Relaxed surfaces of Ta3N5LiTi (Pmm2)

Miller indices refer to the conventional cell with roughly a = 3.0 Å, b = 13.0 Å, c = 5.1 Å. A slab's termination, or an adsorbate's site, needn't be the most stable one. Unless it was free, the lattice is the bulk crystal's, which may come from another functional.

A (010) slab (4 Li, 20 N, 12 Ta and 4 Ti atoms), relaxed in r2SCAN with the first 12 atoms held:
40
Lattice="5.1348 0 0 0 5.9598 0 0 0 27.9875" pbc="T T F"
Li 0.005 0 12.572
Ti 2.588 1.49 12.592
Li 0.005 2.98 12.572
Ti 2.588 4.47 12.592
N 1.726 0 13.794
N 4.218 1.49 13.839
N 1.726 2.98 13.794
N 4.218 4.47 13.839
Ta 3.417 0 15.127
Ta 0.821 1.49 15.098
Ta 3.417 2.98 15.127
Ta 0.821 4.47 15.098
Li 0.038 0.184 7.724
Ti 2.649 4.427 7.848
N 0.941 4.498 8.645
N 3.467 5.889 8.703
N 0.865 1.482 8.799
N 3.438 3.027 8.753
Ta 1.698 0.064 9.996
Ta 4.273 1.505 10.01
Ta 1.662 2.916 9.982
Ta 4.422 4.458 10.069
N 0.91 1.485 11.332
N 0.96 4.472 11.302
N 3.413 5.947 11.346
N 3.4 2.995 11.354
N 4.248 1.49 16.545
N 4.285 4.468 16.545
N 1.696 0.001 16.55
N 1.688 2.979 16.554
Ta 0.761 1.48 17.983
Ta 3.42 3.032 18.007
Ta 0.862 4.48 18.025
Ta 3.452 5.908 18.016
N 4.262 4.464 19.187
N 1.704 0.032 19.271
N 4.21 1.517 19.33
N 1.677 2.925 19.327
Ti 2.511 1.444 20.152
Li 5.091 3.165 20.279

A (010) slab (2 Li, 10 N, 6 Ta and 2 Ti atoms), relaxed in r2SCAN with the first 8 atoms held:
20
Lattice="2.9799 0 0 0 5.1348 0 0 0 26.7659" pbc="T T F"
N 1.49 0.925 11.318
N 0 3.406 11.339
Li 0 0.005 12.572
Ti 1.49 2.588 12.592
N 0 1.726 13.794
N 1.49 4.218 13.839
Ta 1.49 0.821 15.098
Ta 0 3.417 15.127
Li 0 0.026 7.592
Ti 1.49 2.504 7.743
N 1.49 0.857 8.638
N 0 3.476 8.632
Ta 0 1.71 10.027
Ta 1.49 4.335 10.025
N 0 1.689 16.523
N 1.49 4.264 16.532
Ta 1.49 0.83 18.067
Ta 0 3.396 18.086
N 0 1.679 19.092
N 1.49 4.252 19.096

A (001) slab (4 Li, 20 N, 12 Ta and 4 Ti atoms), relaxed in r2SCAN with the first 20 atoms held:
40
Lattice="2.9799 0 0 0 13.0677 0 0 0 26.1092" pbc="T T F"
Ta 0 0 10.851
N 0 3.773 10.893
N 0 6.534 10.859
N 0 9.295 10.893
Ti 1.49 2.571 11.756
Ti 1.49 10.497 11.756
N 0 1.318 12.573
Ta 0 5.106 12.585
Ta 0 7.962 12.585
N 0 11.749 12.573
N 1.49 3.818 13.386
N 1.49 6.534 13.436
N 1.49 9.249 13.386
Ta 1.49 0 13.524
Li 0 2.551 14.307
Li 0 10.516 14.307
Ta 1.49 5.077 15.123
Ta 1.49 7.99 15.123
N 1.49 1.297 15.227
N 1.49 11.771 15.227
Ta 0 5.057 7.584
Ta 0 8.011 7.584
N 1.49 3.872 8.068
N 1.49 9.196 8.068
N 1.49 6.534 8.362
Li 0 2.413 9.168
Li 0 10.655 9.168
Ta 1.49 5.086 10.034
Ta 1.49 7.981 10.034
N 1.49 1.319 10.189
N 1.49 11.749 10.189
N 0 6.534 15.709
Ta 0 0 16.061
N 0 3.762 16.065
N 0 9.306 16.065
Ti 1.49 2.522 16.703
Ti 1.49 10.546 16.703
N 0 1.379 17.797
N 0 11.688 17.797
Ta 1.49 0 18.455

A (011) slab (6 Li, 30 N, 18 Ta and 6 Ti atoms), relaxed in r2SCAN with the first 26 atoms held:
60
Lattice="2.9799 0 0 0 14.0403 0 0 0 29.6058" pbc="T T F"
Ti 1.49 10.716 11.892
Ta 1.49 5.026 12.229
N 0 12.181 12.195
Li 0 2.376 12.393
N 0 6.7 12.506
Ta 1.49 13.756 12.598
N 0 4.143 13.548
Ta 0 8.66 13.59
N 1.49 1.545 13.708
N 1.49 10.151 13.865
Li 0 11.668 14.259
Ta 0 6.002 14.635
N 1.49 13.172 14.657
Ti 1.49 3.339 14.79
Ta 0 0.616 14.889
N 1.49 7.642 14.905
N 1.49 5.097 15.851
Ta 1.49 9.615 15.943
N 0 2.473 16.009
N 0 11.16 16.308
Ti 1.49 12.594 16.671
N 0 0.019 16.974
Ta 1.49 6.904 17.008
Li 0 4.254 17.172
N 0 8.578 17.285
Ta 1.49 1.593 17.377
Ta 1.49 3.478 7.612
Li 0 0.409 7.842
N 0 4.909 7.857
N 0 2.334 8.627
Ta 0 6.818 8.847
N 1.49 8.103 8.893
N 1.49 13.773 8.93
Li 0 9.861 9.414
Ta 0 4.14 9.911
N 1.49 11.313 9.917
Ti 1.49 1.409 10.001
Ta 0 12.73 10.059
N 1.49 5.767 10.188
N 1.49 3.221 11.084
N 0 0.588 11.208
Ta 1.49 7.725 11.188
N 0 9.261 11.494
Ta 0 10.51 18.341
N 0 6.071 18.379
N 1.49 3.378 18.536
N 1.49 12.075 18.671
Li 0 13.545 18.936
N 1.49 0.939 19.437
Ta 0 7.912 19.499
Ta 0 2.501 19.716
Ti 1.49 5.309 19.699
N 1.49 9.607 19.651
N 1.49 7.004 20.532
Ta 1.49 11.584 20.558
N 0 4.362 20.918
N 0 12.949 21.169
Ti 1.49 0.395 21.258
N 0 1.803 21.875
Ta 1.49 3.327 21.985

A (101) slab (8 Li, 40 N, 24 Ta and 8 Ti atoms), relaxed in r2SCAN with the first 40 atoms held:
80
Lattice="5.9368 0 0 0 13.0677 0 0 0 26.0795" pbc="T T F"
N 0.052 1.297 10.935
N 2.946 1.318 10.892
Ta 2.956 5.106 10.898
Ta 5.899 5.077 10.883
Ta 2.956 7.962 10.898
Ta 5.899 7.99 10.883
N 2.946 11.749 10.892
N 0.052 11.771 10.935
Ti 1.491 2.571 11.77
Li 4.446 2.551 11.762
Ti 1.491 10.497 11.77
Li 4.446 10.516 11.762
Ta 5.897 0 12.605
N 2.901 3.818 12.588
N 5.934 3.773 12.626
N 2.944 6.534 12.613
N 5.904 6.534 12.608
N 2.901 9.249 12.588
N 5.934 9.295 12.626
Ta 3.02 0 12.658
N 1.45 1.318 13.469
N 4.493 1.297 13.513
Ta 1.46 5.106 13.475
Ta 4.403 5.077 13.46
Ta 1.46 7.962 13.475
Ta 4.403 7.99 13.46
N 1.45 11.749 13.469
N 4.493 11.771 13.513
Li 2.95 2.551 14.34
Ti 5.932 2.571 14.347
Li 2.95 10.516 14.34
Ti 5.932 10.497 14.347
Ta 1.525 0 15.235
Ta 4.402 0 15.182
N 1.405 3.818 15.166
N 4.438 3.773 15.203
N 1.448 6.534 15.191
N 4.408 6.534 15.186
N 1.405 9.249 15.166
N 4.438 9.295 15.203
Ta 2.983 0 7.641
Ta 0.023 0 7.725
N 1.536 1.325 8.194
N 1.536 11.743 8.194
N 4.432 1.323 8.267
N 4.432 11.745 8.267
Li 0.002 2.617 9.179
Li 0.002 10.45 9.179
Ti 3.056 2.591 9.355
Ti 3.056 10.477 9.355
N 4.369 3.818 9.979
N 4.369 9.25 9.979
Ta 1.458 0 10.055
Ta 4.505 0 10.094
N 1.541 3.738 10.081
N 1.541 9.33 10.081
N 1.443 6.534 10.316
N 4.451 6.534 10.317
N 5.85 1.368 16.002
Ta 2.91 5.086 16.007
Ta 5.903 5.116 16.038
Ta 2.91 7.982 16.007
Ta 5.903 7.952 16.038
N 5.85 11.699 16.002
N 2.992 1.328 16.086
N 2.992 11.74 16.086
Ti 4.336 2.501 16.733
Ti 4.336 10.566 16.733
Li 1.444 2.499 16.875
Li 1.444 10.568 16.875
N 2.914 6.534 17.716
N 5.897 6.534 17.747
N 2.954 3.79 17.815
N 2.954 9.278 17.815
N 5.855 3.815 17.898
N 5.855 9.253 17.898
Ta 1.461 5.043 18.436
Ta 1.461 8.025 18.436
Ta 4.383 5.112 18.499
Ta 4.383 7.955 18.499

A (021) slab (6 Li, 30 N, 18 Ta and 6 Ti atoms), relaxed in r2SCAN with the first 20 atoms held:
60
Lattice="2.9799 0 0 0 16.6201 0 0 0 26.4102" pbc="T T F"
Li 0 5.182 11.487
N 0 7.206 12.085
Ta 1.49 2.692 12.448
N 1.49 10.947 12.378
N 0 1.068 12.515
Ta 0 9.299 12.592
Ti 1.49 16.198 12.646
N 0 14.72 12.711
Ta 1.49 13.135 12.805
N 1.49 4.764 12.986
Ti 1.49 6.793 13.506
N 1.49 8.781 14.017
Ta 0 4.213 14.383
N 0 12.528 14.389
Li 0 1.17 14.64
N 1.49 2.725 14.588
Ta 1.49 10.845 14.605
N 1.49 16.224 14.698
N 0 6.314 14.923
Ta 0 14.717 14.864
Li 0 2.221 7.636
N 0 4.23 8.18
N 1.49 7.712 8.414
N 0 14.466 8.402
N 0 11.448 8.572
Ta 1.49 15.979 8.553
Ta 0 6.216 8.667
Ti 1.49 13.018 8.725
N 1.49 1.546 8.831
Ta 1.49 9.89 8.825
Ti 1.49 3.667 9.43
N 1.49 5.647 9.998
Ta 0 1.093 10.323
N 0 9.358 10.354
N 1.49 16.145 10.515
Ta 1.49 7.696 10.608
N 1.49 13.049 10.634
Li 0 14.627 10.671
Ta 0 11.496 10.792
N 0 3.169 10.891
Li 0 8.405 15.533
N 0 10.421 16.146
N 1.49 14.123 16.407
Ti 1.49 2.861 16.53
Ta 1.49 5.846 16.468
N 0 4.249 16.647
Ta 0 12.459 16.623
N 0 1.313 16.776
Ta 1.49 16.298 16.809
N 1.49 7.95 16.981
Ti 1.49 9.945 17.719
N 1.49 12.083 18.112
N 0 15.707 18.312
Ta 0 7.425 18.362
Ta 1.49 14.011 18.551
N 1.49 6.055 18.724
Ta 0 1.25 18.792
N 0 9.35 18.847
Li 0 4.578 18.91
N 1.49 2.458 19.027

A (012) slab (10 Li, 50 N, 30 Ta and 10 Ti atoms), relaxed in r2SCAN with the first 42 atoms held:
100
Lattice="2.9799 0 0 0 26.635 0 0 0 28.7995" pbc="T T F"
N 0 25.008 11.781
N 1.49 11.728 11.862
Ta 0 13.147 12.356
Ta 1.49 7.999 12.488
Ta 0 21.294 12.522
Ta 1.49 26.485 12.46
Li 0 2.504 12.736
Ti 1.49 15.844 12.748
Ta 1.49 5.14 13.05
N 0 9.453 13.125
Ta 0 18.492 13.073
N 1.49 22.712 13.06
N 0 6.737 13.623
N 1.49 20.057 13.632
Ti 1.49 10.799 13.739
Li 0 24.133 13.72
N 0 14.773 13.792
N 1.49 1.451 13.881
N 1.49 17.382 14.107
N 0 4.035 14.189
N 0 12.185 14.3
N 1.49 25.541 14.381
Ta 0 0.325 14.875
Ta 0 8.471 15.041
Ta 1.49 13.662 14.979
Ta 1.49 21.811 15.008
Ti 1.49 3.022 15.267
Li 0 16.317 15.256
Ta 0 5.669 15.592
N 1.49 9.889 15.579
Ta 1.49 18.953 15.569
N 0 23.266 15.644
N 0 20.55 16.142
N 1.49 7.234 16.152
Li 0 11.31 16.239
N 0 1.95 16.311
Ti 1.49 24.611 16.258
N 1.49 15.263 16.4
N 1.49 4.56 16.626
N 0 17.847 16.708
N 0 25.998 16.819
N 1.49 12.718 16.9
Ta 1.49 7.047 7.579
Ta 0 20.388 7.603
Li 0 1.31 7.88
N 1.49 21.652 7.857
N 0 8.491 8.016
Ta 1.49 4.214 8.12
Ta 0 17.518 8.154
N 0 5.776 8.603
Li 0 23.228 8.621
N 1.49 19.1 8.657
Ti 1.49 9.798 8.846
N 1.49 0.494 8.851
N 1.49 16.438 8.86
N 0 3.057 9.042
N 0 11.205 9.199
N 1.49 24.544 9.394
Ta 0 25.92 9.786
Ta 0 7.475 9.993
Ta 1.49 12.472 10.013
Ta 1.49 20.825 10.014
Li 0 15.283 10.144
Ti 1.49 1.941 10.225
N 1.49 8.928 10.545
Ta 0 4.681 10.561
Ta 1.49 17.995 10.562
N 0 22.264 10.589
N 1.49 6.258 11.116
N 0 19.569 11.13
N 1.49 14.227 11.249
Ti 1.49 23.633 11.218
N 0 0.956 11.258
Li 0 10.305 11.296
N 1.49 3.592 11.571
N 0 16.863 11.636
Ta 1.49 0.826 17.44
Ta 0 14.186 17.426
Ta 1.49 8.97 17.57
Ta 0 22.323 17.616
Li 0 3.533 17.708
Ti 1.49 16.93 17.901
N 1.49 23.72 18.033
Ta 1.49 6.147 18.152
N 0 10.453 18.211
Ta 0 19.525 18.157
N 0 7.688 18.404
N 1.49 21.042 18.434
Ti 1.49 11.806 18.574
N 1.49 2.458 18.805
Li 0 25.088 18.882
N 0 15.779 18.953
N 1.49 18.411 19.019
N 0 5.068 19.242
N 0 13.107 19.432
N 1.49 0.002 19.566
Ta 1.49 14.565 19.805
Ta 0 1.315 19.864
Ti 1.49 3.836 20.131
N 0 2.898 21.061

A (031) slab (8 Li, 40 N, 24 Ta and 8 Ti atoms), relaxed in r2SCAN with the first 30 atoms held:
80
Lattice="2.9799 0 0 0 20.2005 0 0 0 27.8167" pbc="T T F"
Ti 1.49 19.922 11.488
N 1.49 1.771 11.592
N 0 14.114 11.661
Ta 1.49 3.911 11.756
Ti 1.49 12.68 12.088
N 0 11.245 12.446
N 1.49 7.482 12.875
Ta 1.49 9.711 12.856
Ta 0 17.569 12.864
N 0 19.735 12.972
Li 0 1.654 13.154
N 0 3.757 13.336
Ta 0 5.909 13.413
N 1.49 16.151 13.362
Li 0 14.638 13.723
N 1.49 13.116 14.093
N 0 9.432 14.529
Ta 0 11.672 14.557
Ta 1.49 19.607 14.593
N 1.49 1.544 14.706
Ti 1.49 3.637 14.81
N 1.49 5.687 14.913
N 0 18.029 14.983
Ta 1.49 7.826 15.077
Ti 1.49 16.595 15.409
N 0 15.16 15.768
Ta 0 1.284 16.185
N 1.49 11.397 16.196
Ta 1.49 13.627 16.178
N 0 3.45 16.294
N 1.49 4.76 7.293
Ta 0 3.705 7.887
N 0 1.407 7.994
N 1.49 13.869 7.985
Ta 1.49 11.752 8.148
N 1.49 18.117 8.197
N 0 10.214 8.261
Ti 1.49 16.241 8.405
Ta 1.49 20.155 8.494
Ti 1.49 8.821 8.875
N 0 7.312 9.037
Ta 1.49 5.746 9.453
Ta 0 13.764 9.462
N 1.49 3.508 9.603
N 0 15.94 9.669
Li 0 18.009 9.853
N 1.49 12.232 10.025
N 0 19.991 10.018
Ta 0 1.951 10.114
Li 0 10.749 10.463
N 1.49 9.215 10.745
N 0 5.506 11.151
Ta 0 7.717 11.195
Ta 1.49 15.673 11.278
N 1.49 17.831 11.4
Li 0 5.58 16.438
N 0 7.682 16.638
Ta 0 9.823 16.745
N 1.49 19.993 16.68
Li 0 18.513 16.959
N 1.49 17.081 17.426
Ta 1.49 3.277 17.893
N 1.49 5.448 17.95
N 0 13.349 17.859
Ta 0 15.555 17.871
Ti 1.49 7.548 18.151
N 1.49 9.625 18.298
N 0 1.704 18.427
Ta 1.49 11.731 18.409
Ti 1.49 0.225 18.526
N 0 19.057 19.201
Ta 1.49 17.549 19.322
Ta 0 5.282 19.395
N 1.49 15.311 19.418
N 0 7.267 19.502
Li 0 9.423 19.703
N 0 11.794 19.952
Ta 0 13.699 20.025
N 1.49 4 20.071
Li 0 2.768 20.338

A (111) slab (10 Li, 50 N, 30 Ta and 10 Ti atoms), relaxed in r2SCAN with the first 50 atoms held:
100
Lattice="5.9368 0 0 1.4957 13.3194 0 0 0 29.3849" pbc="T T F"
Ta 2.956 4.678 11.82
Ta 5.899 4.652 11.801
N 4.396 8.914 11.752
N 1.493 8.952 11.798
Ti 1.491 2.022 12.186
Li 4.446 2.004 12.174
Ta 2.956 7.479 12.373
Ta 5.899 7.51 12.364
Ta 1.456 12.657 12.507
Ta 4.516 12.647 12.559
N 2.946 11.196 13.1
N 5.989 11.209 13.147
N 2.901 3.087 13.23
N 5.934 3.035 13.258
N 4.493 0.434 13.649
N 1.45 0.464 13.611
Ti 1.491 9.798 13.719
Li 4.446 9.818 13.716
N 2.944 5.746 13.78
N 5.904 5.747 13.775
Ta 1.46 4.179 14.349
Ta 4.403 4.153 14.329
N 2.901 8.415 14.281
N 5.934 8.453 14.327
Li 2.95 1.505 14.703
Ti 5.932 1.523 14.714
Ta 1.46 6.981 14.902
Ta 4.403 7.012 14.893
Ta 5.897 12.158 15.036
Ta 3.02 12.148 15.088
N 1.45 10.698 15.629
N 4.493 10.71 15.676
N 4.438 2.536 15.787
N 1.405 2.588 15.759
N 7.387 13.285 16.139
Li 2.95 9.32 16.244
Ti 5.932 9.299 16.248
N 4.493 13.255 16.178
N 1.448 5.248 16.309
N 4.408 5.249 16.304
N 1.405 7.917 16.81
Ta 2.908 3.655 16.858
Ta 5.901 3.68 16.878
N 4.438 7.954 16.855
Li 1.454 1.006 17.232
Ti 4.436 1.024 17.243
Ta 2.908 6.513 17.422
Ta 5.901 6.482 17.43
Ta 1.525 11.649 17.617
Ta 4.402 11.66 17.564
Ta 3.003 0.254 7.624
Ta 0.033 0.248 7.703
N 3.049 12.15 7.944
N 5.945 12.157 7.989
N 1.551 1.454 8.435
N 4.446 1.441 8.505
Li 1.484 10.732 8.598
Ti 4.492 10.714 8.8
N 5.873 9.212 9.093
N 3.003 9.39 9.282
Li 5.946 2.533 9.659
Ti 3.06 2.502 9.816
Ta 4.421 8.012 9.977
Ta 1.463 8.128 9.965
Ta 2.975 13.132 9.99
Ta 6.007 13.114 10.028
N 4.472 11.635 10.547
N 1.529 11.684 10.599
N 4.378 3.589 10.69
N 1.541 3.503 10.766
N 5.996 0.911 11.092
N 2.965 0.98 11.07
Ti 2.934 10.394 11.237
N 1.446 6.309 11.312
N 4.443 6.289 11.311
Li 5.917 10.33 11.31
N 5.846 10.16 18.108
N 2.991 10.184 18.2
N 2.934 2.035 18.315
N 5.851 2.095 18.29
Ti 4.336 8.901 18.605
N 5.839 12.861 18.65
N 2.99 12.807 18.726
N 2.922 4.782 18.777
N 5.88 4.782 18.79
Li 1.444 8.864 18.753
Ta 1.416 3.2 19.318
Ta 4.409 3.227 19.344
N 2.956 7.4 19.469
N 5.856 7.375 19.514
Ti 2.827 0.52 19.581
Li 5.877 0.525 19.743
Ta 1.444 6.023 19.854
Ta 4.401 6.002 19.885
N 1.483 1.696 20.919
N 4.362 1.711 20.981
N 1.42 4.328 21.194
N 4.421 4.326 21.242
Ta 5.89 2.902 21.661
Ta 2.917 2.986 21.697
